Relaxed structures from a DFT study of BH3 adsorbed on Ir(111), with a quarter layer of O in fcc hollows (2×2)

They can include metastable forms and reference structures, such as a clean host or a free molecule. Learned potentials proposed many of the starting structures, and made any amorphous part.

A slab (BH3Ir64O4), relaxed in r2SCAN+rVV10 with the first 32 atoms held:
72
Lattice="10.8437 0 0 -5.4218 9.3909 0 0 0 25" pbc="T T F"
Ir 0 1.565 5
Ir 2.711 1.565 5
Ir 5.422 1.565 5
Ir 8.133 1.565 5
Ir -1.355 3.913 5
Ir 1.355 3.913 5
Ir 4.066 3.913 5
Ir 6.777 3.913 5
Ir -2.711 6.261 5
Ir 0 6.261 5
Ir 2.711 6.261 5
Ir 5.422 6.261 5
Ir -4.066 8.608 5
Ir -1.355 8.608 5
Ir 1.355 8.608 5
Ir 4.066 8.608 5
Ir 1.355 0.783 7.213
Ir 4.066 0.783 7.213
Ir 6.777 0.783 7.213
Ir 9.488 0.783 7.213
Ir 0 3.13 7.213
Ir 2.711 3.13 7.213
Ir 5.422 3.13 7.213
Ir 8.133 3.13 7.213
Ir -1.355 5.478 7.213
Ir 1.355 5.478 7.213
Ir 4.066 5.478 7.213
Ir 6.777 5.478 7.213
Ir -2.711 7.826 7.213
Ir 0 7.826 7.213
Ir 2.711 7.826 7.213
Ir 5.422 7.826 7.213
Ir 0.016 0.008 9.377
Ir 2.719 0 9.389
Ir 8.138 0.003 9.384
Ir -1.351 2.349 9.393
Ir 4.07 2.349 9.39
Ir 6.784 2.345 9.401
Ir 1.357 2.363 9.435
Ir -2.706 4.692 9.386
Ir -0.013 4.684 9.391
Ir 2.71 4.686 9.383
Ir 5.43 4.689 9.386
Ir -4.046 7.044 9.384
Ir -1.339 7.03 9.439
Ir 1.352 7.044 9.388
Ir 4.082 7.048 9.404
Ir 0.006 9.388 9.384
Ir 2.777 6.299 11.521
Ir 0.047 1.565 11.631
Ir 2.662 1.605 11.648
Ir 5.468 1.59 11.636
Ir 8.065 1.577 11.635
Ir 6.752 3.85 11.632
Ir -1.377 3.9 11.604
Ir 1.339 3.91 11.602
Ir 4.04 3.936 11.56
Ir 0.001 6.248 11.596
Ir -2.68 6.3 11.633
Ir 5.394 6.297 11.634
Ir -1.341 8.55 11.638
Ir -4.056 8.614 11.564
Ir 1.366 8.577 11.56
Ir 4.09 8.572 11.63
O 4.072 0.785 12.854
O 9.474 0.785 12.867
O 6.772 5.465 12.861
H -1.512 3.839 13.194
O 0.886 5.204 13.251
B 0.084 4.749 14.272
H 0.33 3.677 14.747
H -0.708 5.511 14.748

A slab (BH3Ir64O4), relaxed in r2SCAN+rVV10 with the first 32 atoms held:
72
Lattice="10.8437 0 0 -5.4218 9.3909 0 0 0 25" pbc="T T F"
Ir 0 1.565 5
Ir 2.711 1.565 5
Ir 5.422 1.565 5
Ir 8.133 1.565 5
Ir -1.355 3.913 5
Ir 1.355 3.913 5
Ir 4.066 3.913 5
Ir 6.777 3.913 5
Ir -2.711 6.261 5
Ir 0 6.261 5
Ir 2.711 6.261 5
Ir 5.422 6.261 5
Ir -4.066 8.608 5
Ir -1.355 8.608 5
Ir 1.355 8.608 5
Ir 4.066 8.608 5
Ir 1.355 0.783 7.213
Ir 4.066 0.783 7.213
Ir 6.777 0.783 7.213
Ir 9.488 0.783 7.213
Ir 0 3.13 7.213
Ir 2.711 3.13 7.213
Ir 5.422 3.13 7.213
Ir 8.133 3.13 7.213
Ir -1.355 5.478 7.213
Ir 1.355 5.478 7.213
Ir 4.066 5.478 7.213
Ir 6.777 5.478 7.213
Ir -2.711 7.826 7.213
Ir 0 7.826 7.213
Ir 2.711 7.826 7.213
Ir 5.422 7.826 7.213
Ir 1.358 2.34 9.404
Ir 4.076 2.347 9.386
Ir 6.78 2.341 9.403
Ir -1.356 2.352 9.386
Ir -2.702 4.695 9.379
Ir 0.005 4.707 9.396
Ir 2.708 4.698 9.373
Ir 5.422 4.691 9.379
Ir -4.059 7.04 9.383
Ir -1.344 7.048 9.429
Ir 1.357 7.04 9.402
Ir 4.071 7.053 9.4
Ir -2.701 9.383 9.382
Ir 0.01 9.372 9.392
Ir 2.702 9.373 9.4
Ir 5.421 9.385 9.378
Ir 0.044 1.581 11.628
Ir 2.664 1.592 11.632
Ir 5.455 1.614 11.629
Ir 8.085 1.609 11.631
Ir -1.332 3.916 11.554
Ir 1.354 3.873 11.551
Ir 4.023 3.941 11.557
Ir 6.77 3.868 11.626
Ir 2.744 6.243 11.596
Ir -2.71 6.289 11.614
Ir 5.379 6.284 11.629
Ir -4.073 8.609 11.562
Ir -1.405 8.599 11.616
Ir 4.097 8.586 11.624
Ir -0.027 6.227 11.714
Ir 1.353 8.629 11.71
O 4.058 0.82 12.877
O 9.489 0.809 12.87
O 6.762 5.458 12.878
B 1.415 7.056 13.101
H -0.52 6.032 13.205
H 1.308 9.064 13.23
O 1.575 6.991 14.437
H 1.601 6.102 14.804

A slab (BH3Ir64O4), relaxed in rev-vdW-DF2 with the first 32 atoms held:
72
Lattice="10.9141 0 0 -5.4571 9.4519 0 0 0 25.1625" pbc="T T F"
Ir 0 1.575 5.032
Ir 2.729 1.575 5.032
Ir 5.457 1.575 5.032
Ir 8.186 1.575 5.032
Ir -1.364 3.938 5.032
Ir 1.364 3.938 5.032
Ir 4.092 3.938 5.032
Ir 6.821 3.938 5.032
Ir -2.729 6.302 5.032
Ir 0 6.302 5.032
Ir 2.729 6.302 5.032
Ir 5.457 6.302 5.032
Ir -4.092 8.664 5.032
Ir -1.364 8.664 5.032
Ir 1.364 8.664 5.032
Ir 4.092 8.664 5.032
Ir 1.364 0.788 7.26
Ir 4.092 0.788 7.26
Ir 6.821 0.788 7.26
Ir 9.55 0.788 7.26
Ir 0 3.15 7.26
Ir 2.729 3.15 7.26
Ir 5.457 3.15 7.26
Ir 8.186 3.15 7.26
Ir -1.364 5.514 7.26
Ir 1.364 5.514 7.26
Ir 4.092 5.514 7.26
Ir 6.821 5.514 7.26
Ir -2.729 7.877 7.26
Ir 0 7.877 7.26
Ir 2.729 7.877 7.26
Ir 5.457 7.877 7.26
Ir -1.358 2.37 9.436
Ir 4.095 2.365 9.436
Ir 6.829 2.358 9.448
Ir -0.001 4.723 9.437
Ir 2.736 4.721 9.43
Ir 5.458 4.724 9.436
Ir 1.365 7.091 9.436
Ir -5.439 9.441 9.435
Ir 2.726 9.442 9.436
Ir 1.368 2.36 9.459
Ir -2.727 4.734 9.463
Ir -4.075 7.081 9.473
Ir -1.355 7.084 9.5
Ir 4.097 7.087 9.459
Ir -2.712 9.44 9.473
Ir -0.006 9.447 9.463
Ir -1.363 3.909 11.631
Ir 4.089 3.941 11.614
Ir -4.115 8.677 11.641
Ir 1.39 8.678 11.631
Ir 0.054 1.608 11.691
Ir 2.641 1.642 11.706
Ir 5.537 1.63 11.69
Ir 8.129 1.608 11.694
Ir 6.814 3.843 11.69
Ir 1.354 3.889 11.696
Ir 2.766 6.335 11.696
Ir 5.355 6.343 11.705
Ir 4.091 8.601 11.691
Ir 0.004 6.299 11.755
Ir -2.687 6.31 11.851
Ir -1.352 8.623 11.851
O 9.546 0.79 12.921
O 4.097 0.968 12.911
O 6.668 5.421 12.911
O 1.454 5.462 12.977
B -1.134 6.957 13.365
H -2.407 6.47 13.522
H -1.349 8.301 13.522
H -0.785 6.755 14.501

A slab (BH3Ir64O4), relaxed in vdW-DF2 with the first 32 atoms held:
72
Lattice="11.2731 0 0 -5.6365 9.7628 0 0 0 25.99" pbc="T T F"
Ir 0 1.627 5.198
Ir 2.818 1.627 5.198
Ir 5.637 1.627 5.198
Ir 8.455 1.627 5.198
Ir -1.409 4.068 5.198
Ir 1.409 4.068 5.198
Ir 4.227 4.068 5.198
Ir 7.045 4.068 5.198
Ir -2.818 6.509 5.198
Ir 0 6.509 5.198
Ir 2.818 6.509 5.198
Ir 5.637 6.509 5.198
Ir -4.227 8.949 5.198
Ir -1.409 8.949 5.198
Ir 1.409 8.949 5.198
Ir 4.227 8.949 5.198
Ir 1.409 0.814 7.499
Ir 4.227 0.814 7.499
Ir 7.045 0.814 7.499
Ir 9.864 0.814 7.499
Ir 0 3.254 7.499
Ir 2.818 3.254 7.499
Ir 5.637 3.254 7.499
Ir 8.455 3.254 7.499
Ir -1.409 5.695 7.499
Ir 1.409 5.695 7.499
Ir 4.227 5.695 7.499
Ir 7.045 5.695 7.499
Ir -2.818 8.136 7.499
Ir 0 8.136 7.499
Ir 2.818 8.136 7.499
Ir 5.637 8.136 7.499
Ir -1.403 2.447 9.736
Ir 4.227 2.442 9.736
Ir -0.001 4.881 9.738
Ir 2.827 4.876 9.727
Ir 5.636 4.881 9.736
Ir 1.408 7.323 9.737
Ir -5.614 9.75 9.737
Ir 2.816 9.754 9.736
Ir 1.409 2.437 9.764
Ir 7.051 2.437 9.755
Ir -2.815 4.894 9.769
Ir -4.199 7.311 9.788
Ir -1.392 7.312 9.807
Ir 4.231 7.324 9.764
Ir -2.795 9.744 9.788
Ir -0.009 9.754 9.769
Ir -1.411 4.035 12.001
Ir 4.222 4.072 11.982
Ir -4.255 8.965 12.014
Ir 1.437 8.968 12.001
Ir 0.088 1.692 12.095
Ir 2.687 1.728 12.107
Ir 5.745 1.7 12.089
Ir 8.357 1.684 12.094
Ir 7.037 3.938 12.089
Ir 1.389 3.996 12.104
Ir 2.871 6.562 12.104
Ir 5.484 6.571 12.106
Ir 4.215 8.84 12.095
Ir -0.041 6.532 12.166
Ir -2.741 6.534 12.26
Ir -1.393 8.87 12.26
O 9.86 0.816 13.245
O 4.219 0.99 13.233
O 6.889 5.615 13.233
O 1.489 5.649 13.333
B -1.168 7.184 13.851
H -2.421 6.687 13.961
H -1.365 8.516 13.961
H -0.761 6.948 14.944

A slab (BH3Ir64O4), relaxed in RPBE with the first 32 atoms held:
72
Lattice="10.9911 0 0 -5.4956 9.5186 0 0 0 25.34" pbc="T T F"
Ir 0 1.586 5.068
Ir 2.748 1.586 5.068
Ir 5.496 1.586 5.068
Ir 8.244 1.586 5.068
Ir -1.373 3.966 5.068
Ir 1.373 3.966 5.068
Ir 4.121 3.966 5.068
Ir 6.869 3.966 5.068
Ir -2.748 6.346 5.068
Ir 0 6.346 5.068
Ir 2.748 6.346 5.068
Ir 5.496 6.346 5.068
Ir -4.121 8.725 5.068
Ir -1.373 8.725 5.068
Ir 1.373 8.725 5.068
Ir 4.121 8.725 5.068
Ir 1.373 0.794 7.311
Ir 4.121 0.794 7.311
Ir 6.869 0.794 7.311
Ir 9.617 0.794 7.311
Ir 0 3.173 7.311
Ir 2.748 3.173 7.311
Ir 5.496 3.173 7.311
Ir 8.244 3.173 7.311
Ir -1.373 5.553 7.311
Ir 1.373 5.553 7.311
Ir 4.121 5.553 7.311
Ir 6.869 5.553 7.311
Ir -2.748 7.932 7.311
Ir 0 7.932 7.311
Ir 2.748 7.932 7.311
Ir 5.496 7.932 7.311
Ir -1.367 2.388 9.499
Ir 1.378 2.377 9.525
Ir 4.124 2.381 9.498
Ir 6.877 2.375 9.513
Ir -2.746 4.768 9.526
Ir -0.002 4.757 9.501
Ir 2.756 4.755 9.491
Ir 5.496 4.757 9.498
Ir -4.102 7.131 9.537
Ir 1.375 7.141 9.5
Ir 4.126 7.137 9.525
Ir -5.476 9.507 9.497
Ir -2.732 9.506 9.537
Ir -0.006 9.513 9.526
Ir 2.744 9.508 9.499
Ir -1.363 7.133 9.57
Ir -1.372 3.935 11.707
Ir 4.117 3.97 11.688
Ir -4.146 8.739 11.717
Ir 1.402 8.74 11.707
Ir 0.056 1.621 11.773
Ir 5.575 1.643 11.771
Ir 8.185 1.621 11.776
Ir 2.659 1.655 11.787
Ir 1.364 3.916 11.777
Ir 6.86 3.87 11.771
Ir 0.004 6.343 11.849
Ir 2.786 6.379 11.777
Ir 5.392 6.387 11.787
Ir 4.12 8.66 11.773
Ir -2.705 6.354 11.956
Ir -1.36 8.684 11.956
O 9.612 0.796 13.014
O 4.126 0.984 13.008
O 6.707 5.454 13.008
O 1.472 5.496 13.072
B -1.145 7.008 13.458
H -2.427 6.518 13.617
H -1.362 8.361 13.617
H -0.82 6.819 14.605

A slab (BH3Ir64O4), relaxed in rev-vdW-DF2 with the first 32 atoms held:
72
Lattice="10.9141 0 0 -5.4571 9.4519 0 0 0 25.1625" pbc="T T F"
Ir 0 1.575 5.032
Ir 2.729 1.575 5.032
Ir 5.457 1.575 5.032
Ir 8.186 1.575 5.032
Ir -1.364 3.938 5.032
Ir 1.364 3.938 5.032
Ir 4.092 3.938 5.032
Ir 6.821 3.938 5.032
Ir -2.729 6.302 5.032
Ir 0 6.302 5.032
Ir 2.729 6.302 5.032
Ir 5.457 6.302 5.032
Ir -4.092 8.664 5.032
Ir -1.364 8.664 5.032
Ir 1.364 8.664 5.032
Ir 4.092 8.664 5.032
Ir 1.364 0.788 7.26
Ir 4.092 0.788 7.26
Ir 6.821 0.788 7.26
Ir 9.55 0.788 7.26
Ir 0 3.15 7.26
Ir 2.729 3.15 7.26
Ir 5.457 3.15 7.26
Ir 8.186 3.15 7.26
Ir -1.364 5.514 7.26
Ir 1.364 5.514 7.26
Ir 4.092 5.514 7.26
Ir 6.821 5.514 7.26
Ir -2.729 7.877 7.26
Ir 0 7.877 7.26
Ir 2.729 7.877 7.26
Ir 5.457 7.877 7.26
Ir -1.366 2.368 9.448
Ir 4.101 2.363 9.447
Ir -2.721 4.726 9.441
Ir 2.724 4.729 9.434
Ir 5.457 4.723 9.441
Ir -4.087 7.087 9.445
Ir -2.72 9.445 9.444
Ir 5.455 9.448 9.44
Ir 1.366 2.354 9.468
Ir 6.823 2.357 9.47
Ir 0.005 4.739 9.457
Ir -1.355 7.095 9.494
Ir 1.364 7.087 9.462
Ir 4.097 7.099 9.466
Ir 0.009 9.434 9.455
Ir 2.719 9.435 9.461
Ir -1.342 3.941 11.629
Ir 1.363 3.902 11.627
Ir 4.048 3.966 11.631
Ir -4.101 8.666 11.637
Ir 0.04 1.591 11.701
Ir 2.684 1.602 11.705
Ir 5.485 1.624 11.702
Ir 8.143 1.619 11.704
Ir 6.813 3.897 11.698
Ir -2.732 6.329 11.687
Ir 2.762 6.281 11.67
Ir 5.416 6.324 11.703
Ir 4.123 8.644 11.697
Ir -1.415 8.66 11.69
Ir -0.03 6.268 11.784
Ir 1.362 8.688 11.779
O 4.084 0.825 12.969
O 9.551 0.814 12.961
O 6.805 5.492 12.968
B 1.413 7.102 13.171
H -0.553 6.066 13.28
H 1.32 9.146 13.307
O 1.576 7.043 14.515
H 1.567 6.15 14.899

A slab (BH3Ir64O4), relaxed in vdW-DF2 with the first 32 atoms held:
72
Lattice="11.2731 0 0 -5.6365 9.7628 0 0 0 25.99" pbc="T T F"
Ir 0 1.627 5.198
Ir 2.818 1.627 5.198
Ir 5.637 1.627 5.198
Ir 8.455 1.627 5.198
Ir -1.409 4.068 5.198
Ir 1.409 4.068 5.198
Ir 4.227 4.068 5.198
Ir 7.045 4.068 5.198
Ir -2.818 6.509 5.198
Ir 0 6.509 5.198
Ir 2.818 6.509 5.198
Ir 5.637 6.509 5.198
Ir -4.227 8.949 5.198
Ir -1.409 8.949 5.198
Ir 1.409 8.949 5.198
Ir 4.227 8.949 5.198
Ir 1.409 0.814 7.499
Ir 4.227 0.814 7.499
Ir 7.045 0.814 7.499
Ir 9.864 0.814 7.499
Ir 0 3.254 7.499
Ir 2.818 3.254 7.499
Ir 5.637 3.254 7.499
Ir 8.455 3.254 7.499
Ir -1.409 5.695 7.499
Ir 1.409 5.695 7.499
Ir 4.227 5.695 7.499
Ir 7.045 5.695 7.499
Ir -2.818 8.136 7.499
Ir 0 8.136 7.499
Ir 2.818 8.136 7.499
Ir 5.637 8.136 7.499
Ir 4.234 2.438 9.749
Ir 9.86 2.445 9.75
Ir -2.808 4.882 9.74
Ir 2.813 4.888 9.73
Ir 5.638 4.88 9.742
Ir -4.218 7.319 9.747
Ir -2.805 9.754 9.747
Ir 5.634 9.756 9.744
Ir 1.407 2.429 9.772
Ir 7.044 2.434 9.774
Ir 0.002 4.903 9.758
Ir -1.397 7.331 9.791
Ir 1.403 7.322 9.766
Ir 4.229 7.338 9.764
Ir 0.012 9.741 9.757
Ir 2.805 9.744 9.767
Ir 1.406 4.03 12.002
Ir -1.382 4.073 11.996
Ir 4.174 4.104 11.999
Ir -4.237 8.95 12.008
Ir 0.088 1.675 12.106
Ir 2.722 1.691 12.114
Ir 5.704 1.702 12.109
Ir 8.36 1.699 12.108
Ir 7.035 3.983 12.105
Ir 2.844 6.494 12.057
Ir -2.77 6.572 12.09
Ir 5.528 6.565 12.114
Ir -1.466 8.887 12.094
Ir 4.258 8.885 12.097
Ir -0.029 6.469 12.235
Ir 1.408 8.966 12.219
O 4.216 0.855 13.279
O 9.859 0.854 13.275
O 7.025 5.68 13.273
B 1.482 7.32 13.59
H -0.503 6.197 13.741
H 1.374 9.463 13.741
O 1.671 7.269 14.935
H 1.612 6.392 15.343

A slab (BH3Ir64O4), relaxed in RPBE with the first 32 atoms held:
72
Lattice="10.9911 0 0 -5.4956 9.5186 0 0 0 25.34" pbc="T T F"
Ir 0 1.586 5.068
Ir 2.748 1.586 5.068
Ir 5.496 1.586 5.068
Ir 8.244 1.586 5.068
Ir -1.373 3.966 5.068
Ir 1.373 3.966 5.068
Ir 4.121 3.966 5.068
Ir 6.869 3.966 5.068
Ir -2.748 6.346 5.068
Ir 0 6.346 5.068
Ir 2.748 6.346 5.068
Ir 5.496 6.346 5.068
Ir -4.121 8.725 5.068
Ir -1.373 8.725 5.068
Ir 1.373 8.725 5.068
Ir 4.121 8.725 5.068
Ir 1.373 0.794 7.311
Ir 4.121 0.794 7.311
Ir 6.869 0.794 7.311
Ir 9.617 0.794 7.311
Ir 0 3.173 7.311
Ir 2.748 3.173 7.311
Ir 5.496 3.173 7.311
Ir 8.244 3.173 7.311
Ir -1.373 5.553 7.311
Ir 1.373 5.553 7.311
Ir 4.121 5.553 7.311
Ir 6.869 5.553 7.311
Ir -2.748 7.932 7.311
Ir 0 7.932 7.311
Ir 2.748 7.932 7.311
Ir 5.496 7.932 7.311
Ir -1.376 2.385 9.511
Ir 1.376 2.37 9.533
Ir 4.13 2.379 9.51
Ir 6.871 2.373 9.536
Ir -2.74 4.759 9.504
Ir 0.005 4.773 9.522
Ir 2.743 4.764 9.498
Ir 5.495 4.756 9.504
Ir -4.115 7.136 9.509
Ir 1.374 7.136 9.525
Ir 4.126 7.15 9.532
Ir -2.738 9.511 9.507
Ir 0.01 9.5 9.519
Ir 2.737 9.501 9.526
Ir 5.493 9.514 9.503
Ir -1.363 7.145 9.562
Ir 1.372 3.926 11.705
Ir -1.35 3.971 11.705
Ir 4.074 3.997 11.707
Ir -4.13 8.727 11.712
Ir 0.041 1.602 11.782
Ir 2.702 1.613 11.787
Ir 5.524 1.635 11.785
Ir 8.199 1.629 11.787
Ir 6.861 3.924 11.781
Ir 2.779 6.328 11.754
Ir -2.753 6.372 11.768
Ir 5.454 6.367 11.784
Ir -1.429 8.724 11.77
Ir 4.155 8.708 11.778
Ir -0.029 6.312 11.881
Ir 1.372 8.743 11.872
O 4.109 0.835 13.063
O 9.621 0.823 13.055
O 6.852 5.53 13.063
B 1.415 7.15 13.272
H -0.535 6.117 13.378
H 1.326 9.181 13.4
O 1.589 7.096 14.627
H 1.532 6.204 15.003
